Relaxed surfaces of NbCr3C3 (R3m)

Miller indices refer to the conventional cell with roughly a = 3.0 Å, c = 27.7 Å. A slab's termination, or an adsorbate's site, needn't be the most stable one. Unless it was free, the lattice is the bulk crystal's, which may come from another functional.

A (01-15) slab (15 C, 15 Cr and 5 Nb atoms, net moment 11.6 μB), relaxed in r2SCAN with the first 12 atoms held:
35
Lattice="3.0816 0 0 1.5408 10.0443 0 0 0 26.1308" pbc="T T F"
C 1.541 4.755 11.092
Cr 3.082 3.699 11.562
Cr 3.082 0.923 12.176
C 3.082 9.74 12.561
Nb 1.541 8.096 12.742
C 3.082 6.528 12.96
Cr 1.541 5.199 13.295
C 3.082 3.574 13.485
Cr 1.541 2.517 13.955
Cr 3.082 9.785 14.568
C 1.541 8.558 14.954
Nb 3.082 6.914 15.135
Cr 3.082 3.314 7.691
C 1.541 2.008 7.784
Nb 3.082 0.392 8.064
C 3.082 8.861 8.136
Cr 1.541 7.553 8.538
C 3.082 5.896 8.627
Cr 1.541 4.939 9.189
Cr 1.541 2.094 9.842
C 3.082 0.833 10.147
Nb 3.082 9.254 10.373
C 1.541 7.68 10.545
Cr 3.082 6.381 10.928
C 1.541 5.366 15.398
Cr 3.082 3.991 15.661
C 1.541 2.538 15.914
Cr 3.082 1.353 16.266
Cr 1.541 8.538 16.927
C 3.082 7.389 17.391
Nb 1.541 5.735 17.477
C 3.082 4.252 17.848
Cr 1.541 2.897 17.888
C 3.082 1.443 18.242
Cr 1.541 0.251 18.417

A (01-18) slab (15 C, 15 Cr and 5 Nb atoms, net moment 12 μB), relaxed in r2SCAN with the first 7 atoms held:
35
Lattice="3.0816 0 0 0 11.4783 0 0 0 23.5379" pbc="T T F"
C 0 1.886 11.578
Cr 1.541 3.515 11.731
C 0 4.886 11.68
Cr 1.541 0.755 11.818
Nb 1.541 6.464 11.794
Cr 1.541 9.39 11.839
C 0 8.109 11.96
C 0 5.212 7.429
C 0 8.133 7.461
Cr 1.541 4.088 7.633
Cr 1.541 6.788 7.648
Cr 1.541 1.133 7.737
Nb 1.541 9.675 7.692
C 0 11.321 7.704
C 1.541 3.581 9.486
Cr 0 5.165 9.64
C 1.541 6.536 9.585
Cr 0 2.41 9.714
Nb 0 8.109 9.742
C 1.541 9.74 9.827
Cr 0 11.038 9.753
C 1.541 0.338 13.74
Cr 0 1.834 13.796
C 1.541 3.245 13.819
Nb 0 4.829 13.858
Cr 0 7.747 13.923
Cr 0 10.597 13.881
C 1.541 6.464 14.055
Cr 1.541 0.28 15.766
C 0 10.264 15.826
Nb 1.541 3.155 15.917
Cr 1.541 9.035 15.865
C 0 1.641 15.986
Cr 1.541 6.063 15.981
C 0 4.8 16.145

A (0 1 -1 11) slab (18 C, 18 Cr and 6 Nb atoms, net moment 14.4 μB), relaxed in r2SCAN with the first 17 atoms held:
42
Lattice="3.0816 0 0 1.5408 13.2988 0 0 0 25.2739" pbc="T T F"
C 1.541 6.001 10.596
Cr 3.082 4.846 10.655
Cr 3.082 7.585 11.004
C 1.541 8.947 11.17
Nb 3.082 10.488 11.531
Cr 1.541 0.071 12.036
C 1.541 12.086 11.954
C 3.082 4.037 12.404
Cr 1.541 2.882 12.462
Cr 1.541 5.622 12.812
C 3.082 6.983 12.977
Nb 1.541 8.524 13.338
C 3.082 10.122 13.761
Cr 1.541 11.407 13.843
C 1.541 2.073 14.211
Cr 3.082 0.918 14.269
Cr 3.082 3.658 14.619
Cr 3.082 11.663 7.486
C 1.541 12.894 7.501
Nb 1.541 1.117 8.039
C 3.082 2.696 8.307
Cr 1.541 3.96 8.545
C 3.082 7.936 8.828
Cr 1.541 6.807 8.854
Cr 1.541 9.465 9.227
C 3.082 10.845 9.28
Nb 1.541 12.422 9.757
C 1.541 0.741 10.132
Cr 3.082 2.032 10.285
C 1.541 5.01 14.822
Nb 3.082 6.579 15.122
C 1.541 8.187 15.584
Cr 3.082 9.442 15.632
Cr 3.082 12.368 16.086
C 3.082 0.308 16.159
Cr 1.541 1.762 16.269
C 3.082 3.068 16.698
Nb 1.541 4.569 16.884
C 3.082 10.839 17.162
C 3.082 6.152 17.377
Cr 1.541 7.396 17.394
Cr 1.541 9.982 17.816
